Relaxed point defects in ZnScAlO4 (Cmcm)

Each is one defect in a periodic cell, named by the atoms that it adds and removes. Nearby atoms may have rearranged, and its site needn't be the most stable one. Unless it was free, the lattice is the bulk crystal's, which may come from another functional.

Al in place of one O atom (Al13O47Sc12Zn12, charge -2, atomic moments summing to 0.5 μB), loosely relaxed in r2SCAN:
84
Lattice="8.5145 -4.3667 0 0 8.7333 6.2738 0 -8.7333 6.2738" pbc="T T T"
Sc 8.491 -4.387 0.027
O 4.323 -4.187 1.606
O 7.004 -4.216 1.601
Al 5.672 -2.993 1.57
Zn 2.793 -1.532 1.585
O 1.453 0.037 1.569
O 5.615 -1.76 2.821
O 8.434 -6.398 2.898
O 3.36 2.131 2.852
Sc 5.054 0.545 3.126
Sc 2.845 -4.398 3.154
Al 7.227 -1.067 3.15
Sc 0.008 0.108 3.195
O 5.617 -6.673 3.298
O 2.879 -2.353 3.286
O 6.654 0.13 4.467
Zn 8.427 1.207 4.648
Zn 2.469 1.374 4.592
Al 8.512 -10.002 4.701
O 7.131 -8.853 4.693
Zn 2.829 -7.315 4.667
Al 5.593 -5.671 4.726
O 4.196 -4.606 4.699
O 1.34 -4.442 4.694
Zn 0.033 -2.802 4.662
Al 2.825 -1.428 4.747
Al 0.517 2.632 4.691
O 4.346 4.276 4.733
O 7.049 -4.679 4.829
O 1.265 -0.633 4.773
O 3.94 -0.043 4.764
Al 5.727 3.152 4.785
O 1.48 4.206 4.751
Zn 6.698 -2.704 4.889
O 0.012 -6.708 6.05
O 5.555 -6.7 6.138
O 2.836 6.401 6.145
O 2.889 -2.339 6.21
Sc 5.583 0.034 6.22
O 5.647 2.125 6.178
Sc 5.7 -8.764 6.286
Sc 2.861 -4.366 6.254
O 0.036 1.969 6.306
O 8.474 2.244 6.301
Sc 2.874 4.333 6.303
O 5.686 -10.814 6.36
O 2.707 -6.444 6.37
O 5.701 -2.032 6.388
Sc 0.033 -0.187 6.352
O 2.852 2.284 6.412
O 8.412 -6.595 6.509
O 4.083 -8.683 7.634
Al 2.774 -7.487 7.737
Zn 5.709 -5.759 7.773
O 4.337 -4.21 7.817
Al 5.702 -3.045 7.8
O 4.187 0.113 7.85
O 7.11 0.146 7.784
Al 2.814 1.272 7.815
Al 8.484 1.313 7.773
O 1.35 4.519 7.84
Zn 0.425 -6.11 7.88
O 1.457 -4.232 7.856
O 7.059 -4.229 7.863
Zn 2.858 -1.496 7.911
Zn 8.497 -1.408 7.903
O 1.493 0.048 7.884
Zn 5.682 2.957 7.895
O 6.965 -8.5 8.036
Al 8.511 -7.545 7.952
O 5.7 -2.047 9.22
O 2.79 2.269 9.236
O 0.111 -2.087 9.309
Sc 2.923 -4.425 9.42
Sc 5.677 0.02 9.397
Sc 0.007 -0.029 9.456
O 5.868 -6.391 9.551
O 2.919 -2.373 9.599
O -0.001 2.061 9.576
Zn 5.703 -2.877 10.926
O 7.077 -4.425 11.031
Al 2.838 -1.34 11.001
O 1.482 -0.162 10.997
O 4.204 -0.157 10.955

Al in place of one Zn atom (Al13O48Sc12Zn11, charge +1), loosely relaxed in r2SCAN:
84
Lattice="8.5145 -4.3667 0 0 8.7333 6.2738 0 -8.7333 6.2738" pbc="T T T"
O 4.299 -4.247 1.567
O 7.052 -4.237 1.565
Al 5.666 -3.085 1.565
Zn 2.839 -1.464 1.567
O 1.471 0.13 1.565
O 0.004 -2.058 2.982
O 5.684 -2.076 2.987
O 2.842 2.291 2.989
Sc 2.831 -4.375 3.134
Sc 0.002 -0.012 3.124
O 0.004 2.2 3.1
Sc 5.647 -0.014 3.159
O 5.689 -6.669 3.283
O 2.838 -2.303 3.283
O 7.145 -8.866 4.719
Zn 2.858 -7.279 4.698
Al 5.695 -5.668 4.706
O 1.372 -4.499 4.721
O 4.313 -4.507 4.711
O 7.053 -4.476 4.685
Zn 0.001 -2.922 4.691
Zn 5.654 -2.914 4.704
Al 2.822 -1.301 4.708
O 1.463 -0.11 4.686
O 4.203 -0.14 4.706
O 7.145 -0.133 4.686
Zn 2.86 1.455 4.708
Al 0.001 3.073 4.654
Al 5.694 3.064 4.702
O 1.372 4.234 4.686
O 4.313 4.227 4.696
Zn 0.001 5.812 4.71
Al 0.001 -5.66 4.753
O 5.698 -6.673 6.137
O 2.811 -2.307 6.138
O 8.512 -2.294 6.081
O 5.687 2.065 6.127
O 2.836 6.43 6.125
Sc 5.647 -8.746 6.248
O 0.003 -6.535 6.306
Sc 2.868 -4.377 6.253
Sc 0.001 0.007 6.267
Sc 5.686 -0.004 6.274
Sc 2.831 4.359 6.273
Sc 0.002 8.72 6.279
O 5.683 -10.809 6.418
O 2.844 -6.442 6.416
O 8.513 -6.439 6.407
O 5.666 -2.071 6.414
O 2.841 2.296 6.416
O 0.004 6.674 6.419
O 7.228 -8.714 7.842
O 4.221 -8.613 7.84
Al 2.852 -7.447 7.839
Zn 5.673 -5.813 7.842
Al 0.001 -5.662 7.839
O 1.288 -4.346 7.841
O 4.3 -4.24 7.84
O 7.048 -4.231 7.84
Al 5.673 -3.068 7.84
Al 0.001 -3.042 7.837
Zn 2.854 -1.441 7.842
O 1.464 0.136 7.839
O 4.212 0.126 7.84
O 7.154 0.114 7.84
Al 2.844 1.296 7.84
Zn 0.002 2.886 7.842
Zn 5.67 2.907 7.842
O 1.364 4.481 7.84
Al 0.002 5.657 7.838
O 8.512 -6.439 9.268
O 5.665 -2.071 9.265
O 2.84 2.296 9.264
Sc 2.869 -4.378 9.428
Sc 0.002 0.006 9.412
Sc 5.685 -0.004 9.406
O 5.698 -6.675 9.546
O 2.812 -2.308 9.545
O 8.512 -2.296 9.602
O 7.052 -4.477 10.993
Zn 5.656 -2.914 10.975
Al 2.822 -1.302 10.974
O 1.464 -0.111 10.991
O 4.203 -0.14 10.975

Sc in place of one Zn atom (Al24O96Sc25Zn23, charge +1), relaxed in r2SCAN:
168
Lattice="0 0 12.5476 11.3527 0 6.2738 -2.8382 13.1 6.2738" pbc="T T T"
O 1.449 0.172 1.569
O 2.785 2.312 2.97
O 0.001 2.045 3.346
Zn 2.835 1.456 4.691
O 1.371 4.235 4.702
Zn 0.008 5.824 4.707
O -1.467 8.604 4.703
Al 0.003 3.071 4.76
O 5.701 2.074 6.136
O 2.841 6.435 6.13
O 0.001 2.063 6.162
Sc 5.671 0 6.269
Sc 2.84 4.368 6.278
Sc 0.002 8.732 6.273
O 2.842 2.297 6.408
O 8.564 2.306 6.431
O 0.003 6.665 6.414
O 1.471 0.126 7.843
O 4.208 0.134 7.841
O 7.146 0.119 7.843
O 9.905 0.167 7.842
Al 2.835 1.301 7.839
Al 8.489 1.287 7.84
Zn -0.002 2.93 7.847
Zn 5.665 2.915 7.846
O 1.371 4.5 7.842
O 4.308 4.495 7.843
O 7.052 4.495 7.842
Al 0.001 5.67 7.839
Al 5.676 5.665 7.839
Zn 2.833 7.281 7.847
O -1.468 8.845 7.841
O 1.468 8.863 7.842
O 4.205 8.858 7.841
Al 2.838 10.031 7.839
Zn -0.003 11.643 7.844
O 8.566 2.307 9.249
O 2.843 2.299 9.268
O 0.003 6.665 9.264
O 5.684 6.661 9.264
O 2.839 11.033 9.264
Sc 5.671 0 9.414
Sc 2.84 4.369 9.407
Sc 8.491 4.376 9.428
Sc 0.003 8.732 9.411
Sc 5.674 8.733 9.411
Sc 2.847 13.098 9.414
O 0.001 2.061 9.531
O 8.527 6.43 9.55
O 5.702 2.073 9.555
O 2.84 6.434 9.562
O -0.009 10.807 9.553
Al 0.003 3.072 10.93
Zn 2.836 1.458 10.983
Zn 8.526 1.452 10.969
Al 5.679 3.064 10.982
O 1.371 4.236 10.981
O 4.311 4.238 10.985
O 7.048 4.235 10.972
O 9.99 4.236 10.979
Zn 0.006 5.824 10.97
Zn 5.684 5.827 10.975
Al 2.836 7.439 10.984
Al 8.52 7.432 10.979
O -1.467 8.603 10.98
O 1.472 8.611 10.979
O 4.208 8.602 10.982
O 7.149 8.598 10.978
Zn 2.846 10.186 10.974
Zn 8.516 10.172 10.966
Al 0.006 11.806 10.978
Al 5.675 11.8 10.983
O -1.369 12.969 10.975
O 1.367 12.983 10.974
O 4.314 12.98 10.982
O 0 2.047 12.345
O 5.651 2.074 12.411
O 2.829 6.436 12.414
O 8.514 6.428 12.401
O 0.005 10.813 12.405
O 5.688 10.806 12.412
Sc 2.869 4.382 12.531
Sc 8.516 4.364 12.55
Sc 5.678 8.731 12.547
Sc 0.002 8.751 12.545
Sc 8.515 13.039 12.528
Sc -2.837 13.095 12.555
O 2.786 2.311 12.707
O 8.512 2.294 12.684
O 0.002 6.674 12.678
O 5.672 6.66 12.688
O 2.841 11.035 12.685
O 8.516 11.008 12.692
O 4.208 0.118 14.115
O 7.145 0.131 14.116
O 9.881 0.12 14.116
Al 2.867 1.287 14.113
Al 8.518 1.296 14.114
Sc 0.016 2.885 14.119
Zn 5.682 2.915 14.121
O 1.331 4.484 14.115
O 4.303 4.497 14.117
O 7.045 4.493 14.115
O 9.982 4.501 14.117
Al 0.001 5.72 14.114
Al 5.68 5.666 14.113
Zn 2.843 7.299 14.12
Zn 8.514 7.265 14.12
O 7.146 8.845 14.117
O -1.47 8.862 14.115
O 1.471 8.868 14.117
O 4.208 8.866 14.116
Al 2.841 10.038 14.113
Al 8.516 10.002 14.114
Zn 5.678 11.643 14.122
Zn -0.002 11.653 14.12
O 8.513 2.294 15.543
O 0.002 6.675 15.548
O 5.672 6.66 15.538
O 2.841 11.036 15.54
O 8.516 11.009 15.535
Sc 2.869 4.382 15.701
Sc 8.515 4.363 15.682
Sc 5.678 8.731 15.686
Sc 0.002 8.751 15.687
Sc 8.515 13.039 15.704
Sc -2.837 13.094 15.677
O 5.65 2.072 15.828
O 2.829 6.436 15.825
O 8.514 6.427 15.837
O 0.004 10.812 15.832
O 5.688 10.804 15.829
O 4.311 4.238 17.248
Zn 5.685 5.826 17.25
O 4.208 8.602 17.249
Zn 2.846 10.186 17.249
O 7.049 12.964 17.25
Zn 8.527 1.452 17.257
Al 5.678 3.064 17.256
O 7.047 4.234 17.258
O 9.989 4.236 17.255
Al 2.837 7.438 17.255
Al 8.521 7.432 17.258
O 1.472 8.611 17.254
O 7.15 8.598 17.256
Zn 8.519 10.17 17.26
Al 0.006 11.807 17.258
Al 5.675 11.8 17.256
O -1.369 12.97 17.258
O 1.367 12.983 17.256
O 4.315 12.98 17.251
O 8.527 6.431 18.688
O -0.008 10.808 18.682
O 5.674 10.802 18.68
Sc 8.491 4.376 18.804
Sc 5.675 8.733 18.821
Sc 2.848 13.098 18.818
O 5.684 6.66 18.962
O 2.839 11.033 18.961
O 8.517 11.029 18.962
O 10.033 4.474 20.39
Zn 8.503 7.295 20.393
O 7.144 8.863 20.391
Al 8.513 10.031 20.388
Zn 5.671 11.643 20.394
O 8.517 11.03 21.812
O 5.673 10.801 22.107
O 7.05 12.964 23.53

Zn in place of one Al atom (Al23O96Sc24Zn25, charge -1), relaxed in r2SCAN:
168
Lattice="0 0 12.5476 11.3527 0 6.2738 -2.8382 13.1 6.2738" pbc="T T T"
Sc -0.002 0.01 0.004
O 1.471 0.13 1.569
O 2.867 2.278 3.001
Sc -0.001 0.012 3.133
Sc 5.677 -0.001 3.137
O -0.002 2.067 3.275
Zn 2.848 1.454 4.711
Al 0.001 3.059 4.702
O 1.371 4.222 4.713
Zn 0 5.797 4.746
O -1.485 8.638 4.727
O -0.001 2.064 6.131
O 5.665 2.064 6.133
O 2.828 6.438 6.129
Sc 2.841 4.367 6.266
Sc 0.001 8.737 6.271
O 2.836 2.296 6.421
O 8.489 2.274 6.405
O 0.001 6.676 6.44
O 1.467 0.129 7.843
O 4.208 0.129 7.842
O 7.144 0.119 7.843
O 9.877 0.124 7.842
Al 2.837 1.294 7.84
Al 8.511 1.295 7.841
Zn -0.005 2.912 7.844
Zn 5.667 2.912 7.847
O 1.368 4.491 7.842
O 4.299 4.496 7.842
O 7.026 4.484 7.841
Al 0 5.66 7.844
Al 5.672 5.66 7.838
Zn 2.824 7.281 7.843
O -1.469 8.872 7.842
O 1.469 8.87 7.843
O 4.207 8.858 7.841
Al 2.842 10.03 7.84
Zn -0.006 11.651 7.848
O 0.001 6.674 9.25
O 2.836 2.297 9.259
O 8.489 2.275 9.277
O 5.668 6.658 9.263
O 2.847 11.033 9.261
Sc 2.841 4.368 9.418
Sc 8.527 4.355 9.396
Sc 0.001 8.735 9.415
Sc 5.683 8.722 9.411
O -0.002 2.063 9.554
O 5.666 2.063 9.559
O 2.829 6.438 9.556
O 8.512 6.433 9.557
O 0.001 10.81 9.556
Zn 0.002 5.797 10.945
Zn 8.519 1.447 10.987
Zn 2.843 1.454 10.968
Al 0 3.059 10.982
Al 5.679 3.066 10.983
O 1.371 4.221 10.97
O 4.314 4.234 10.972
O 7.043 4.233 10.986
O 9.983 4.223 10.989
Zn 5.681 5.811 10.974
Al 2.83 7.438 10.983
Al 8.527 7.438 10.978
O -1.485 8.637 10.959
O 1.49 8.638 10.959
O 4.211 8.599 10.977
O 7.147 8.601 10.979
Zn 2.849 10.189 10.974
Zn 8.515 10.192 10.978
Al 0.001 11.811 10.978
Al 5.678 11.797 10.982
O -1.368 12.977 10.976
O 1.375 12.972 10.977
O 4.309 12.963 10.979
O -0.003 2.066 12.408
O 5.691 2.067 12.408
O 2.847 6.432 12.403
O 8.526 6.439 12.405
O 0 10.83 12.406
O 5.679 10.799 12.407
Sc 5.677 0 12.549
Sc 8.513 4.367 12.541
O 0.006 6.768 12.541
Sc 0.002 8.743 12.536
Sc 5.674 8.724 12.546
Sc -2.835 13.097 12.546
Sc 2.841 13.096 12.549
Sc 2.827 4.356 12.561
O 2.865 2.277 12.679
O 8.52 2.294 12.695
O 5.69 6.659 12.687
O 2.848 11.028 12.691
O 8.51 11.037 12.691
O 4.21 0.124 14.116
O 7.15 0.125 14.117
O 9.883 0.121 14.115
Al 2.841 1.298 14.114
Al 8.518 1.292 14.114
Zn 5.677 2.914 14.122
Zn -0.002 2.968 14.114
O 1.465 4.374 14.115
O 4.327 4.488 14.116
O 7.054 4.494 14.115
O 9.984 4.492 14.117
Zn -0.001 5.741 14.121
Al 5.683 5.661 14.112
Zn 2.783 7.265 14.115
Zn 8.522 7.283 14.12
O -1.469 8.871 14.116
O 1.473 8.871 14.117
O 4.208 8.851 14.115
O 7.147 8.861 14.116
Al 2.848 10.026 14.114
Al 8.512 10.034 14.112
Zn -0.003 11.645 14.123
Zn 5.673 11.642 14.121
O 8.519 2.295 15.534
O 5.69 6.66 15.536
O 2.848 11.029 15.537
O 8.509 11.039 15.532
Sc 2.827 4.357 15.671
Sc 8.513 4.367 15.691
O 0.004 6.769 15.699
Sc 0.002 8.742 15.697
Sc 5.673 8.724 15.685
Sc -2.836 13.097 15.685
Sc 2.841 13.096 15.685
O 5.691 2.065 15.833
O 2.848 6.433 15.829
O 8.525 6.437 15.832
O 0.001 10.828 15.837
O 5.679 10.797 15.833
Zn 8.514 1.448 17.241
O 7.043 4.233 17.246
O 9.983 4.223 17.245
Zn 5.681 5.812 17.247
Zn 8.514 10.191 17.242
Al 5.678 3.067 17.257
O 4.314 4.234 17.261
Al 2.829 7.438 17.25
Al 8.527 7.438 17.258
O 1.49 8.639 17.275
O 4.211 8.599 17.253
O 7.146 8.6 17.252
Zn 2.85 10.189 17.253
Al 0.002 11.811 17.263
Al 5.679 11.797 17.257
O -1.369 12.976 17.257
O 1.374 12.974 17.256
O 4.31 12.964 17.256
O 7.046 12.965 17.255
O 8.512 6.432 18.678
O 0.001 10.812 18.686
O 5.677 10.797 18.681
Sc 8.527 4.354 18.836
Sc 5.683 8.722 18.82
O 5.669 6.657 18.961
O 2.848 11.033 18.967
O 8.509 11.028 18.962
O 9.888 4.375 20.391
Zn 8.571 7.266 20.39
O 7.148 8.85 20.389
Al 8.508 10.025 20.386
Zn 5.673 11.64 20.395
O 8.507 11.03 21.808
O 5.677 10.796 22.107
O 7.045 12.966 23.523

Zn in place of one Sc atom (Al24O96Sc23Zn25, charge -1), relaxed in r2SCAN:
168
Lattice="0 0 12.5476 11.3527 0 6.2738 -2.8382 13.1 6.2738" pbc="T T T"
Zn 0 0 0.002
O 1.506 0.127 1.605
O 2.856 2.307 2.993
Sc 0.002 0.002 3.068
Sc 5.677 0 3.137
O 0.001 2.078 3.278
Zn 2.828 1.446 4.7
Al 0.001 3.07 4.7
O 1.372 4.24 4.704
Zn 0.005 5.822 4.701
O -1.467 8.609 4.704
O 0 2.077 6.127
O 5.663 2.074 6.133
O 2.84 6.436 6.132
Sc 0 0 6.274
Sc 5.673 0 6.274
Sc 2.839 4.365 6.274
Sc -0.001 8.739 6.271
O 2.835 2.298 6.418
O 8.491 2.305 6.42
O 0.001 6.663 6.416
O 1.467 0.127 7.84
O 4.201 0.127 7.845
O 7.127 0.137 7.838
Al 2.829 1.293 7.845
Al 8.51 1.299 7.844
Zn -0.006 2.908 7.841
Zn 5.672 2.912 7.846
O 1.368 4.495 7.84
O 4.306 4.496 7.843
O 7.041 4.498 7.843
Al 0 5.664 7.839
Al 5.674 5.665 7.839
Zn 2.832 7.278 7.846
O -1.472 8.87 7.836
O 1.469 8.858 7.843
O 4.203 8.858 7.839
Al 2.835 10.031 7.839
Zn -0.044 11.664 7.833
O 9.848 0.129 7.881
O 2.844 2.3 9.268
O 8.497 2.31 9.269
O -0.001 6.661 9.266
O 5.674 6.663 9.263
O 2.837 11.028 9.263
Sc 5.677 0 9.411
Sc 2.836 4.36 9.413
Sc 8.515 4.369 9.409
Sc -0.003 8.737 9.407
Sc 5.674 8.734 9.412
O -0.002 2.077 9.547
O 5.674 2.072 9.557
O 2.835 6.433 9.557
O 8.513 6.443 9.561
O 0.008 10.798 9.552
Zn 2.788 1.434 10.988
Zn 8.532 1.45 10.978
Al 0 3.041 10.994
Al 5.675 3.069 10.981
O 1.369 4.227 10.983
O 4.311 4.244 10.979
O 7.045 4.241 10.98
O 9.985 4.243 10.98
Zn 0.005 5.806 10.975
Zn 5.681 5.822 10.976
Al 2.837 7.434 10.981
Al 8.514 7.449 10.982
O -1.467 8.602 10.979
O 1.47 8.603 10.979
O 4.204 8.601 10.976
O 7.142 8.611 10.979
Zn 2.841 10.188 10.975
Zn 8.513 10.23 11.004
Al -0.006 11.803 10.976
Al 5.671 11.804 10.979
O -1.369 12.971 10.982
O 1.365 12.971 10.974
O 4.288 12.965 10.983
O 0.002 2.03 12.399
O 5.69 2.075 12.407
O 2.837 6.436 12.405
O 8.514 6.446 12.406
O -0.004 10.797 12.4
O 5.65 10.796 12.401
Sc 5.681 0.001 12.547
Sc 2.84 4.361 12.549
Sc 8.514 4.372 12.548
Sc 0.001 8.729 12.547
Sc 5.675 8.739 12.546
O 2.864 2.304 12.693
O 8.518 2.304 12.694
O 0.001 6.655 12.688
O 5.678 6.664 12.689
O 2.825 11.026 12.688
O 8.512 11.07 12.696
O 4.226 0.135 14.112
O 7.15 0.13 14.121
O 9.884 0.129 14.112
Al 2.843 1.296 14.116
Al 8.521 1.298 14.119
Zn 0.002 2.872 14.091
Zn 5.673 2.913 14.12
O 1.372 4.49 14.115
O 4.31 4.499 14.118
O 7.045 4.497 14.116
O 9.982 4.499 14.116
Al 0.001 5.652 14.112
Al 5.677 5.667 14.114
Zn 2.834 7.279 14.119
Zn 8.509 7.295 14.12
O -1.471 8.857 14.115
O 1.469 8.86 14.114
O 4.204 8.857 14.116
O 7.146 8.874 14.111
Al 2.839 10.031 14.113
Al 8.515 10.059 14.101
Zn -0.017 11.65 14.116
Zn 5.726 11.667 14.107
O 8.507 2.303 15.542
O 0.001 6.658 15.534
O 5.68 6.668 15.537
O 2.841 11.028 15.537
O 8.516 11.023 15.548
Sc 2.84 4.366 15.683
Sc 8.517 4.364 15.687
Sc 0 8.732 15.685
Sc 5.679 8.741 15.681
O 5.677 2.073 15.831
O 2.84 6.437 15.832
O 8.515 6.44 15.829
O 0.018 10.791 15.825
O 5.671 10.801 15.827
Zn 5.682 5.822 17.248
Zn 2.843 10.189 17.249
O -1.332 12.971 17.213
O 4.314 12.974 17.25
Zn 8.564 1.436 17.262
Al 5.68 3.069 17.255
O 4.312 4.242 17.256
O 7.045 4.243 17.252
O 9.986 4.231 17.258
Al 2.841 7.436 17.256
Al 8.515 7.437 17.255
O 1.473 8.602 17.252
O 4.209 8.604 17.252
O 7.146 8.606 17.254
Zn 8.521 10.193 17.253
Al 0.006 11.802 17.251
Al 5.686 11.807 17.25
O 1.388 12.964 17.257
O 7.048 12.974 17.254
O 8.514 6.438 18.679
O 0.024 10.795 18.674
O 5.68 10.803 18.677
Sc 8.515 4.361 18.823
Sc 5.675 8.736 18.821
O 5.675 6.664 18.962
O 2.851 11.026 18.962
O 8.515 11.024 18.968
O 9.981 4.492 20.391
Zn 8.509 7.279 20.393
O 7.143 8.861 20.391
Al 8.514 10.031 20.395
Zn 5.687 11.655 20.394
O 8.514 11.023 21.817
Sc 8.514 13.098 22.028
O 5.658 10.793 22.101
O 7.009 12.973 23.489
